Relaxed point defects in AgBi5Nb4O18 (Cm)

Each is one defect in a periodic cell, named by the atoms that it adds and removes. Nearby atoms may have rearranged, and its site needn't be the most stable one. Unless it was free, the lattice is the bulk crystal's, which may come from another functional.

Nb in place of one O atom (Ag4Bi20Nb17O71, charge +3), loosely relaxed in r2SCAN:
112
Lattice="11.0045 0 -0.003 5.3464 0 11.0926 2.829 -12.5317 -5.5478" pbc="T T T"
O 6.742 -10.9 -4.174
O 12.206 -10.897 -4.175
O 7.844 -8.624 -2.966
Nb 8.354 -10.524 -2.908
Nb 13.722 -10.461 -2.919
O 2.509 -8.607 -2.875
Bi 5.665 -8.451 -2.775
Bi 11.259 -7.538 -2.551
O 4.473 -10.535 -1.935
O 10.013 -10.379 -1.903
O 7.144 -10.972 -1.497
O 12.606 -10.958 -1.443
O 4.217 -5.997 -1.352
O 9.77 -6.316 -1.266
O 12.482 -6.238 -1.285
O 7.071 -5.857 -1.234
O 5.874 -8.684 -0.595
O 11.532 -8.589 -0.298
O 8.887 -3.879 -0.279
O 2.917 -4.012 -0.191
Nb 5.476 -10.505 -0.062
Nb 10.994 -10.374 -0.073
Nb 2.701 -2.149 -0.05
Ag 8.273 -12.483 -0.019
Nb 8.218 -2.13 -0.042
Bi 8.161 -7.324 0.139
Bi 13.64 -7.503 0.299
Bi 10.958 -4.961 0.348
Bi 5.333 -4.803 0.624
O 14.917 -10.239 0.923
O 9.409 -10.146 0.938
O 6.648 -2.469 0.943
O 12.089 -2.234 0.906
O 6.712 -10.774 1.376
O 12.194 -10.846 1.379
O 3.941 -1.752 1.388
O 9.354 -1.648 1.443
O 9.567 -6.262 1.463
O 12.322 -6.296 1.524
O 6.806 -6.207 1.507
O 4.053 -6.273 1.57
O 5.99 -0.017 2.36
O 11.42 -0.047 2.42
O 10.62 -3.961 2.524
O 13.423 -8.557 2.552
Nb 13.713 -10.379 2.654
Nb 8.25 -10.334 2.661
O 5.146 -3.956 2.724
Nb 5.482 -2.055 2.704
Nb 10.979 -2.091 2.679
O 7.903 -8.532 2.769
Bi 10.925 -12.514 2.929
Bi 2.616 -0.01 2.924
Bi 16.529 -12.497 2.998
Bi 8.436 -4.961 3.043
Bi 8.24 -0.045 2.976
Bi 5.672 -7.531 3.081
Bi 11.091 -7.513 3.101
Bi 13.816 -5.039 3.065
O 9.984 -10.43 3.605
O 15.467 -10.446 3.599
O 12.711 -2.165 3.631
O 7.213 -2.105 3.621
O 7.044 -10.999 4.053
O 12.602 -10.879 4.113
O 4.345 -1.594 4.147
O 9.826 -1.637 4.138
O 12.458 -6.283 4.242
O 9.629 -6.292 4.251
O 15.184 -6.316 4.302
O 6.909 -6.199 4.312
O 16.921 -8.598 5.244
O 14.174 -3.977 5.235
O 8.605 -3.932 5.22
O 7.858 -0.015 5.24
O 13.382 -0.006 5.182
O 11.342 -8.574 5.317
Nb 16.389 -10.365 5.44
Nb 13.719 -2.174 5.448
Ag 8.192 -12.522 5.531
Nb 10.912 -10.417 5.458
Nb 8.115 -2.102 5.504
Ag 10.927 -0.023 5.524
Bi 5.402 -5.034 5.663
Bi 8.259 -7.351 5.811
Bi 13.557 -7.364 5.857
Bi 10.816 -4.5 5.852
O 9.31 -10.281 6.448
O 14.818 -10.158 6.446
O 12.113 -2.333 6.434
O 6.54 -2.377 6.475
O 9.545 -6.03 7.048
O 12.353 -5.91 7.008
O 9.342 -1.867 6.966
O 14.881 -1.815 6.968
O 6.816 -6.207 7.067
O 15.142 -6.215 7.057
O 11.334 -0.102 7.987
O 5.926 -0.019 7.951
Nb 5.436 -2.013 8.233
Nb 10.979 -2.004 8.219
O 16.364 -3.963 8.446
Nb 11.016 -5.646 8.57
Bi 7.85 -4.783 8.612
Bi 14.233 -4.766 8.576
O 12.649 -2.298 9.162
O 7.205 -2.095 9.15
O 15.233 -1.55 9.637
O 9.818 -1.96 9.692
O 13.212 -0.059 10.685
O 7.862 -0.022 10.679
Ag 10.805 -0.062 11.016

Nb in place of one O atom (Ag4Bi20Nb17O71, charge +5), loosely relaxed in r2SCAN:
112
Lattice="11.0045 0 -0.003 5.3464 0 11.0926 2.829 -12.5317 -5.5478" pbc="T T T"
Ag 2.869 -12.528 -5.535
O 12.228 -10.921 -4.156
O 6.717 -10.866 -4.13
O 7.878 -8.629 -2.965
Nb 8.378 -10.556 -2.871
Nb 13.719 -10.461 -2.921
O 2.487 -8.588 -2.94
Bi 5.696 -8.612 -2.734
Bi 11.222 -7.521 -2.551
O 4.484 -10.509 -1.9
O 10.028 -10.413 -1.871
O 7.156 -10.954 -1.461
O 12.625 -10.928 -1.421
O 4.198 -6.026 -1.44
O 9.759 -6.284 -1.271
O 12.448 -6.202 -1.26
O 7.005 -5.923 -1.308
O 5.901 -8.682 -0.556
O 11.514 -8.571 -0.294
O 8.837 -3.888 -0.299
O 3.019 -3.979 -0.195
Ag 8.29 -12.518 -0.006
Ag 13.767 -12.524 -0.032
Nb 5.467 -10.509 -0.011
Nb 11.026 -10.368 -0.047
Nb 2.713 -2.12 -0.028
Nb 8.2 -2.123 -0.037
Bi 8.114 -7.343 0.081
Bi 13.654 -7.492 0.227
Bi 10.933 -5.011 0.287
Bi 5.319 -4.812 0.52
O 9.426 -10.153 0.949
O 6.643 -2.448 0.949
O 14.93 -10.161 0.977
O 12.111 -2.291 0.952
O 6.727 -10.757 1.403
O 12.221 -10.787 1.416
O 9.554 -6.284 1.44
O 3.924 -1.714 1.416
O 4.057 -6.278 1.514
O 6.777 -6.251 1.476
O 12.322 -6.314 1.494
O 9.372 -1.706 1.463
O 5.974 -0.012 2.365
O 11.441 -0.025 2.434
Nb 8.279 -10.307 2.661
Nb 13.731 -10.31 2.714
O 13.399 -8.495 2.657
O 5.126 -3.969 2.661
Nb 5.464 -2.069 2.732
Nb 10.971 -2.097 2.677
O 7.923 -8.512 2.795
O 10.638 -3.98 2.777
Bi 10.908 -12.502 2.945
Bi 8.321 -4.983 2.927
Bi 16.655 -12.484 3.05
Bi 11.103 -7.561 2.985
Bi 5.651 -7.537 3.035
Bi 13.847 -5.038 3.005
Bi 8.244 -0.073 3.025
Bi 2.625 -0.03 2.974
O 10.011 -10.434 3.604
O 7.191 -2.089 3.644
O 15.488 -10.375 3.651
O 12.69 -2.135 3.689
O 7.08 -10.993 4.067
O 12.623 -10.888 4.145
O 9.627 -6.28 4.175
O 12.362 -6.229 4.222
O 4.331 -1.626 4.175
O 9.831 -1.578 4.152
O 15.151 -6.332 4.266
O 6.889 -6.204 4.282
O 8.609 -3.943 5.042
Bi 10.791 -4.768 5.242
O 14.13 -3.994 5.226
O 13.364 -0.009 5.249
O 11.382 -8.571 5.312
O 17.053 -8.587 5.319
O 7.901 -0.053 5.298
Nb 10.927 -10.4 5.472
Nb 16.407 -10.358 5.472
Nb 13.651 -2.211 5.51
Nb 8.17 -2.149 5.517
Bi 5.338 -5.032 5.659
Bi 8.084 -7.411 5.817
Bi 13.539 -7.417 5.845
O 9.333 -10.21 6.473
O 14.855 -10.113 6.479
O 12.093 -2.485 6.548
O 6.6 -2.444 6.505
O 15.099 -6.222 7.05
O 12.28 -5.989 6.958
O 9.602 -5.779 6.971
O 9.412 -2.072 6.995
O 14.884 -1.839 6.975
O 6.801 -6.179 7.082
O 5.919 -0.031 7.959
O 11.34 -0.007 7.975
Nb 5.452 -2.034 8.225
Nb 11.006 -1.835 8.223
Nb 10.988 -5.698 8.411
O 16.315 -3.973 8.475
Bi 7.845 -4.736 8.642
Bi 14.172 -4.74 8.583
O 12.65 -2.221 9.186
O 7.204 -2.112 9.173
O 15.246 -1.536 9.642
O 9.836 -1.829 9.699
O 7.836 -0.014 10.684
O 13.264 -0.016 10.729
Ag 10.84 -0.036 11.054

Nb in place of one O atom (Ag4Bi20Nb17O71, charge +7), loosely relaxed in r2SCAN:
112
Lattice="11.0045 0 -0.003 5.3464 0 11.0926 2.829 -12.5317 -5.5478" pbc="T T T"
O 12.224 -10.946 -4.214
O 6.695 -10.882 -4.107
O 8.748 -12.523 -3.171
O 7.68 -8.601 -2.977
Nb 13.711 -10.517 -2.943
Nb 8.314 -10.443 -2.869
O 2.508 -8.637 -2.891
Bi 5.532 -12.509 -2.602
Bi 5.43 -8.39 -2.631
Bi 11.396 -7.611 -2.484
O 4.562 -10.41 -2.002
O 4.464 -6.124 -1.996
O 9.996 -10.315 -1.892
O 12.612 -10.98 -1.472
O 7.176 -10.909 -1.421
O 7.164 -5.954 -1.261
O 9.892 -6.341 -1.178
O 12.593 -6.269 -1.207
O 5.82 -8.587 -0.543
O 10.591 -12.496 -0.372
O 16.249 -12.465 -0.325
O 11.575 -8.647 -0.288
O 3.128 -3.976 -0.321
O 8.925 -3.945 -0.236
Ag 8.227 -12.496 0.017
Ag 13.804 -12.525 -0.028
Nb 5.5 -10.469 -0.023
Nb 10.955 -10.429 -0.036
Nb 8.275 -2.185 -0.004
Nb 2.677 -2.133 -0.042
Bi 8.186 -7.345 0.083
Bi 13.624 -7.674 0.368
Bi 11.032 -5.078 0.367
Bi 5.385 -4.791 0.619
O 14.922 -10.227 0.946
O 6.645 -2.514 0.917
O 12.077 -2.386 0.925
O 9.434 -10.112 1.031
O 12.221 -10.933 1.37
O 6.73 -10.552 1.428
O 3.91 -1.745 1.383
O 9.374 -1.725 1.433
O 4.099 -6.327 1.51
O 6.833 -6.259 1.518
O 9.57 -6.286 1.53
O 12.343 -6.415 1.572
O 11.494 -0.025 2.385
O 13.368 -8.638 2.608
O 5.139 -3.979 2.635
Nb 13.694 -10.477 2.67
Nb 5.47 -2.028 2.675
Nb 11.013 -2.042 2.692
Nb 8.272 -10.288 2.756
Bi 16.587 -12.423 2.929
O 10.703 -3.967 2.905
Bi 5.562 -7.541 2.954
Bi 13.865 -5.075 3.027
Bi 8.322 -5.031 2.965
Bi 8.17 -0.009 2.981
O 7.981 -8.514 3.143
Bi 11.099 -7.625 3.104
O 15.485 -10.46 3.618
O 10.003 -10.444 3.64
O 7.193 -2.077 3.612
O 12.713 -2.099 3.648
O 7.044 -11.032 4.102
O 12.589 -10.994 4.119
O 4.336 -1.642 4.121
O 9.81 -1.536 4.093
O 15.145 -6.395 4.255
O 6.845 -6.253 4.253
O 9.632 -6.253 4.332
O 12.37 -6.229 4.267
Bi 10.869 -4.62 5.135
O 8.665 -3.889 5.137
O 14.043 -4.041 5.19
O 11.44 -8.623 5.279
O 16.978 -8.627 5.31
Nb 16.36 -10.402 5.443
Nb 13.695 -2.223 5.446
Nb 10.911 -10.438 5.488
Nb 8.12 -2.115 5.454
Bi 7.964 -7.61 5.602
Bi 5.367 -5.126 5.681
Bi 13.47 -7.424 5.932
O 9.323 -10.159 6.453
O 14.809 -10.126 6.452
O 6.609 -2.437 6.513
O 12.142 -2.31 6.496
O 14.979 -1.902 6.842
O 9.317 -1.538 6.872
O 6.893 -6.253 7.014
O 11.954 -6.035 6.999
O 15.098 -6.27 7.068
O 10.11 -3.911 7.571
O 5.812 -0.062 8.037
Nb 10.82 -2.011 8.133
O 11.474 -0.149 8.081
Nb 5.433 -2.011 8.182
Nb 11.313 -5.117 8.536
O 16.481 -4.028 8.507
Bi 8.099 -0.021 8.531
Bi 7.835 -4.724 8.636
Bi 14.422 -4.765 8.665
O 12.015 -3.241 9.16
O 7.166 -2.119 9.17
O 14.961 -1.785 9.447
O 9.695 -1.642 9.614
O 13.217 -0.179 10.601
O 7.75 -0.034 10.762
Ag 5.344 -0.065 11.019
Ag 10.853 -0.077 11.055

Nb in place of one O atom (Ag4Bi20Nb17O71, charge -1), loosely relaxed in r2SCAN:
112
Lattice="11.0045 0 -0.003 5.3464 0 11.0926 2.829 -12.5317 -5.5478" pbc="T T T"
O 12.218 -10.797 -4.12
O 6.751 -10.676 -4.118
O 2.446 -8.5 -3.017
Nb 13.745 -10.357 -2.903
Nb 8.291 -10.408 -2.828
O 8.008 -8.558 -2.697
Bi 11.202 -7.476 -2.583
Bi 5.794 -7.528 -2.527
O 4.546 -10.214 -1.99
O 10.093 -10.47 -1.898
O 7.254 -11.006 -1.338
O 12.785 -10.66 -1.318
O 4.223 -6.335 -1.274
O 9.766 -6.258 -1.338
O 6.989 -6.161 -1.288
O 12.506 -6.21 -1.313
O 11.416 -8.491 -0.259
O 6.063 -8.428 -0.258
O 3.127 -3.977 -0.33
O 8.696 -3.954 -0.298
Nb 11.072 -10.318 -0.087
Nb 5.245 -10.2 -0.128
Nb 2.724 -2.157 -0.056
Nb 8.203 -2.144 -0.079
Ag 5.483 0 0.038
Ag 10.96 0 0.006
Bi 5.446 -5.051 0.144
Bi 8.15 -7.581 0.201
Bi 13.658 -7.438 0.179
Bi 10.885 -5.01 0.27
O 9.415 -10.23 0.873
O 12.116 -2.311 0.909
O 14.73 -9.962 1.003
O 6.661 -2.381 0.974
O 6.563 -10.832 1.377
O 3.924 -1.858 1.43
O 9.39 -1.735 1.43
O 12.13 -10.716 1.491
O 4.124 -6.26 1.473
O 9.588 -6.282 1.476
O 6.866 -6.248 1.455
O 12.365 -6.249 1.495
O 5.989 0.001 2.395
O 7.865 -8.578 2.497
O 10.62 -4.032 2.529
Nb 10.917 -2.175 2.647
O 11.3 0 2.573
Nb 8.173 -10.437 2.651
Nb 13.656 -10.353 2.723
Nb 5.463 -2.124 2.72
O 5.18 -3.973 2.857
Bi 8.163 0 2.894
O 13.351 -8.524 2.978
Bi 5.676 -7.544 2.976
Bi 11.157 -7.548 3.013
Bi 8.372 -5.056 2.965
Bi 13.97 -5.002 3.02
Bi 2.493 -0.001 2.995
O 9.904 -10.422 3.62
O 15.432 -10.425 3.65
O 12.722 -2.319 3.557
O 7.266 -2.06 3.65
O 7.084 -10.838 4.15
O 12.5 -10.968 4.169
O 6.937 -6.275 4.21
O 9.677 -6.321 4.234
O 9.959 -1.871 4.232
O 4.427 -1.524 4.21
O 15.165 -6.37 4.256
O 12.399 -6.197 4.271
O 8.289 0 5.126
O 11.304 -8.555 5.215
O 16.872 -8.578 5.246
O 14.239 -4.103 5.287
O 8.588 -4.04 5.287
Nb 13.42 -2.332 5.419
Nb 10.898 -10.375 5.488
Nb 16.377 -10.387 5.465
Nb 8.243 -2.213 5.461
Nb 3.618 0 5.541
Ag 6.182 0 5.624
Ag 11.609 0 5.581
Bi 13.621 -7.48 5.691
Bi 10.829 -5.094 5.725
Bi 5.322 -4.953 5.747
Bi 8.056 -7.522 5.819
O 6.587 -2.302 6.422
O 9.286 -10.219 6.455
O 14.835 -10.149 6.518
O 11.9 -2.572 6.553
O 14.739 -1.7 6.923
O 9.538 -6.281 7.042
O 12.299 -6.27 7.017
O 15.042 -6.284 7
O 6.76 -6.25 7.024
O 9.301 -1.818 7.04
O 5.795 0 7.917
O 16.041 -3.954 8.046
O 11.272 0 8.039
Nb 5.344 -2.095 8.2
Nb 10.828 -2.179 8.273
Bi 13.852 -4.987 8.522
O 10.522 -4.007 8.534
Bi 13.425 0 8.467
Bi 8.328 -4.983 8.562
Bi 8.093 0 8.582
O 7.076 -2.109 9.168
O 12.605 -2.106 9.198
O 15.261 -1.694 9.697
O 9.671 -1.562 9.718
O 7.721 0 10.756
O 13.29 0 10.795

Nb in place of one O atom (Ag4Bi20Nb17O71, charge +2, atomic moments summing to 0.9 μB), loosely relaxed in r2SCAN:
112
Lattice="11.0045 0 -0.003 5.3464 0 11.0926 2.829 -12.5317 -5.5478" pbc="T T T"
Ag 2.858 -12.508 -5.534
O 6.913 -10.936 -4.28
O 4.279 -10.15 -4.256
O 12.491 -10.701 -4.248
O 8.849 -12.523 -3.097
O 7.702 -8.705 -3.055
Nb 8.516 -10.528 -2.974
Nb 13.788 -10.397 -2.778
Nb 5.781 -9.867 -2.777
Bi 5.614 -7.027 -2.677
O 2.582 -8.571 -2.542
Bi 11.274 -7.506 -2.52
O 10.064 -10.315 -1.835
O 7.16 -10.914 -1.491
O 12.644 -10.987 -1.343
O 9.726 -6.329 -1.27
O 4.17 -6.16 -1.268
O 12.465 -6.159 -1.267
O 6.981 -6.099 -1.257
O 5.622 -8.849 -0.866
O 3.15 -3.917 -0.319
O 8.745 -3.948 -0.307
O 11.517 -8.563 -0.203
Nb 5.421 -10.603 -0.075
Nb 2.721 -2.089 -0.052
Nb 11.035 -10.368 -0.043
Nb 8.229 -2.15 -0.05
Bi 13.687 -7.487 0.166
Bi 8.186 -7.429 0.16
Bi 10.934 -5.013 0.247
Bi 5.406 -4.937 0.295
O 14.846 -10.205 0.883
O 6.661 -2.405 0.944
O 9.43 -10.178 0.965
O 12.176 -2.324 1.002
O 6.682 -10.782 1.346
O 12.155 -10.897 1.44
O 6.821 -6.276 1.449
O 9.572 -6.298 1.424
O 3.996 -1.752 1.37
O 9.403 -1.73 1.432
O 4.094 -6.247 1.486
O 12.367 -6.239 1.484
O 11.385 -0.067 2.514
Nb 8.237 -10.377 2.616
O 13.365 -8.583 2.635
O 10.578 -4.034 2.624
Nb 13.752 -10.42 2.653
O 7.867 -8.555 2.692
O 5.194 -4 2.689
Nb 10.941 -2.183 2.701
Nb 5.459 -2.149 2.703
Bi 2.516 -0.182 2.943
Bi 5.652 -7.532 3.026
Bi 11.198 -7.542 2.959
Bi 8.367 -4.982 2.961
Bi 13.922 -5.038 3.007
Bi 8.264 -0.103 3.029
O 7.231 -2.106 3.604
O 9.867 -10.404 3.717
O 15.445 -10.384 3.655
O 12.625 -2.307 3.728
O 7.056 -10.972 4.061
O 12.547 -10.938 4.087
O 9.791 -1.657 4.142
O 9.658 -6.291 4.21
O 12.399 -6.207 4.226
O 4.299 -1.7 4.15
O 15.172 -6.329 4.29
O 6.936 -6.213 4.252
O 16.126 -12.53 5.217
O 11.412 -8.557 5.19
O 16.971 -8.561 5.164
O 8.593 -3.961 5.165
O 13.302 -0.067 5.161
O 7.817 -0.043 5.196
Nb 11.028 -10.382 5.384
Nb 16.561 -10.372 5.411
O 14.151 -4.033 5.37
Nb 8.109 -2.166 5.505
Nb 13.655 -2.244 5.526
Ag 5.42 -0.011 5.503
Bi 10.837 -4.916 5.58
Ag 10.881 -0.075 5.592
Bi 8.131 -7.404 5.692
Bi 13.57 -7.468 5.816
Bi 5.335 -5.03 5.831
O 15.012 -10.124 6.536
O 6.524 -2.43 6.464
O 12.056 -2.408 6.516
O 9.496 -6.057 6.935
O 12.313 -6.052 6.929
O 6.789 -6.3 7.04
O 9.296 -1.758 6.979
O 14.807 -1.704 6.975
O 15.058 -6.309 7.098
O 5.891 -0.042 7.926
O 11.395 -0.009 7.983
O 16.063 -3.965 8.195
Nb 5.388 -2.069 8.241
O 10.524 -3.954 8.349
Nb 10.886 -2.121 8.255
Bi 8.085 -0.024 8.492
Bi 13.583 -0.029 8.546
Bi 13.92 -4.895 8.568
Bi 8.25 -4.81 8.62
O 7.13 -2.151 9.178
O 12.64 -2.124 9.193
O 9.723 -1.57 9.68
O 15.258 -1.62 9.693
O 7.734 -0.009 10.752
Ag 10.926 -0.045 11.049

Nb in place of one O atom (Ag4Bi20Nb17O71, charge +4, atomic moments summing to 0.8 μB), loosely relaxed in r2SCAN:
112
Lattice="11.0045 0 -0.003 5.3464 0 11.0926 2.829 -12.5317 -5.5478" pbc="T T T"
O 6.727 -10.895 -4.153
O 12.213 -10.905 -4.168
O 7.844 -8.623 -2.977
Nb 8.359 -10.54 -2.891
Nb 13.718 -10.467 -2.924
O 2.524 -8.593 -2.935
Bi 5.655 -8.531 -2.766
Bi 11.249 -7.514 -2.539
O 4.473 -10.523 -1.913
O 10.009 -10.39 -1.882
O 7.145 -10.963 -1.477
O 12.613 -10.934 -1.437
O 4.215 -6.029 -1.406
O 9.781 -6.291 -1.262
O 12.481 -6.208 -1.262
O 7.081 -5.858 -1.256
O 5.879 -8.677 -0.586
O 11.527 -8.581 -0.293
O 8.887 -3.87 -0.274
O 2.966 -3.992 -0.207
Nb 11.003 -10.369 -0.059
Ag 8.278 -12.508 -0.011
Nb 5.47 -10.501 -0.034
Nb 2.7 -2.124 -0.033
Nb 8.211 -2.117 -0.034
Bi 8.137 -7.334 0.084
Bi 13.654 -7.491 0.257
Bi 10.948 -4.978 0.335
Bi 5.332 -4.807 0.561
O 9.416 -10.139 0.949
O 6.648 -2.463 0.947
O 12.092 -2.27 0.932
O 14.922 -10.188 0.955
O 6.72 -10.751 1.392
O 12.205 -10.813 1.4
O 9.557 -6.276 1.448
O 3.923 -1.732 1.408
O 4.055 -6.271 1.534
O 12.326 -6.312 1.521
O 6.789 -6.238 1.485
O 9.362 -1.658 1.46
O 5.974 -0.013 2.362
O 11.436 -0.029 2.419
O 13.398 -8.524 2.631
Nb 8.268 -10.317 2.665
Nb 13.716 -10.344 2.684
O 5.127 -3.964 2.686
O 10.615 -3.967 2.652
Nb 5.469 -2.06 2.725
Nb 10.97 -2.087 2.679
O 7.918 -8.524 2.82
Bi 10.92 -12.519 2.934
Bi 16.598 -12.477 3.028
Bi 11.109 -7.544 3.02
Bi 8.354 -4.964 2.956
Bi 13.851 -5.031 3.043
Bi 8.239 -0.058 3.006
Bi 2.624 -0.019 2.959
Bi 5.669 -7.536 3.064
O 10.003 -10.44 3.604
O 15.475 -10.423 3.625
O 7.199 -2.092 3.628
O 12.691 -2.15 3.667
O 7.058 -11.001 4.059
O 12.613 -10.892 4.132
O 9.828 -1.582 4.144
O 9.64 -6.265 4.192
O 4.335 -1.611 4.164
O 15.163 -6.326 4.285
O 6.901 -6.193 4.297
O 12.373 -6.229 4.258
O 8.625 -3.932 5.08
O 14.143 -3.988 5.223
O 13.37 -0.008 5.229
O 11.367 -8.574 5.324
O 16.974 -8.589 5.276
O 7.878 -0.033 5.276
Bi 10.781 -4.794 5.432
Ag 8.203 -12.522 5.54
Nb 10.924 -10.408 5.46
Nb 16.392 -10.355 5.458
Nb 13.662 -2.198 5.489
Nb 8.155 -2.131 5.509
Ag 10.931 0.001 5.53
Bi 5.369 -5.035 5.675
Bi 8.171 -7.368 5.844
Bi 13.555 -7.395 5.871
O 9.326 -10.25 6.455
O 14.828 -10.126 6.463
O 6.582 -2.428 6.487
O 12.097 -2.439 6.507
O 9.57 -5.919 6.937
O 12.332 -5.953 6.998
O 9.377 -1.989 6.986
O 14.885 -1.839 6.969
O 6.806 -6.189 7.081
O 15.12 -6.224 7.065
O 5.929 -0.03 7.947
O 11.328 -0.062 7.977
Nb 5.44 -2.023 8.223
Nb 10.996 -1.916 8.234
Nb 11.015 -5.696 8.491
O 16.355 -3.967 8.469
Bi 7.866 -4.725 8.647
Bi 14.203 -4.742 8.595
O 12.654 -2.266 9.184
O 7.21 -2.109 9.158
O 15.242 -1.536 9.636
O 9.83 -1.891 9.707
O 7.845 -0.027 10.679
O 13.236 -0.038 10.708
Ag 10.825 -0.049 11.038

Nb in place of one O atom (Ag4Bi20Nb17O71, charge +6, atomic moments summing to 0.7 μB), loosely relaxed in r2SCAN:
112
Lattice="11.0045 0 -0.003 5.3464 0 11.0926 2.829 -12.5317 -5.5478" pbc="T T T"
O 12.231 -10.924 -4.155
O 6.617 -10.716 -4.024
O 8.766 -12.529 -3.195
Nb 13.701 -10.461 -2.936
O 2.457 -8.589 -2.925
O 7.88 -8.634 -2.904
Nb 8.398 -10.559 -2.827
Bi 5.708 -8.689 -2.711
Bi 11.227 -7.554 -2.543
O 4.555 -10.453 -1.963
O 10.05 -10.404 -1.862
O 4.227 -6.067 -1.481
O 7.187 -10.967 -1.415
O 12.65 -10.93 -1.416
O 9.76 -6.296 -1.268
O 12.448 -6.218 -1.261
O 6.996 -5.985 -1.349
O 5.923 -8.689 -0.552
O 16.185 -12.518 -0.307
O 11.521 -8.584 -0.292
O 8.817 -3.903 -0.291
O 3.046 -3.987 -0.207
Ag 13.771 -12.523 -0.041
Nb 5.482 -10.518 0.009
Nb 11.03 -10.383 -0.026
Nb 2.722 -2.137 -0.035
Nb 8.196 -2.133 -0.043
Ag 0.053 -0.004 0.011
Bi 8.122 -7.381 0.054
Bi 13.643 -7.522 0.229
Bi 10.931 -5.021 0.285
Bi 5.324 -4.835 0.53
O 12.12 -2.295 0.95
O 9.428 -10.15 0.961
O 14.933 -10.155 0.971
O 6.643 -2.438 0.954
O 12.225 -10.788 1.436
O 6.723 -10.73 1.429
O 9.554 -6.293 1.438
O 3.927 -1.723 1.416
O 4.062 -6.294 1.504
O 6.787 -6.275 1.46
O 12.325 -6.316 1.492
O 9.38 -1.693 1.453
O 14.195 -12.5 2.422
O 11.471 -0.004 2.435
O 13.405 -8.486 2.638
O 5.145 -3.985 2.65
Nb 8.286 -10.296 2.677
Nb 13.732 -10.3 2.722
Nb 5.456 -2.081 2.729
Nb 10.972 -2.088 2.661
O 10.646 -3.973 2.784
O 7.937 -8.508 2.855
Bi 8.307 -5.002 2.909
Bi 10.914 -12.512 2.972
Bi 5.64 -7.552 3.022
Bi 11.087 -7.565 2.973
Bi 13.836 -5.063 2.986
Bi 8.247 -0.088 3.024
Bi 2.645 -0.04 2.968
Bi 16.676 -12.468 3.062
O 10.018 -10.437 3.604
O 7.18 -2.063 3.647
O 15.499 -10.352 3.655
O 12.68 -2.125 3.698
O 7.091 -11 4.08
O 9.826 -1.559 4.133
O 12.641 -10.867 4.175
O 9.623 -6.278 4.168
O 12.363 -6.236 4.216
O 4.322 -1.648 4.177
O 15.144 -6.35 4.253
O 6.876 -6.212 4.27
O 8.616 -3.926 5.014
O 10.682 -12.526 5.169
Bi 10.78 -4.751 5.193
O 14.104 -4.007 5.227
O 11.38 -8.558 5.283
O 17.068 -8.592 5.335
O 7.909 -0.044 5.301
Nb 10.907 -10.376 5.464
Nb 16.39 -10.361 5.475
Nb 13.645 -2.227 5.504
Nb 8.173 -2.146 5.516
Bi 5.323 -5.045 5.639
Ag 5.47 -0.008 5.55
Bi 8.054 -7.425 5.791
Bi 13.526 -7.433 5.831
O 9.314 -10.133 6.456
O 14.848 -10.112 6.492
O 6.612 -2.46 6.514
O 12.091 -2.5 6.565
O 15.084 -6.226 7.038
O 12.248 -6.041 6.966
O 9.605 -5.668 6.98
O 9.423 -2.066 6.988
O 14.89 -1.853 6.966
O 6.785 -6.186 7.074
O 5.917 -0.042 7.967
Nb 5.445 -2.025 8.217
Nb 11.012 -1.781 8.208
Nb 10.98 -5.652 8.39
O 16.34 -3.985 8.49
Bi 14.206 -4.763 8.573
Bi 7.778 -4.745 8.608
O 12.621 -2.235 9.195
O 7.201 -2.105 9.182
O 15.234 -1.553 9.637
O 9.83 -1.791 9.682
O 13.259 -0.008 10.727
Ag 10.827 -0.012 11.073
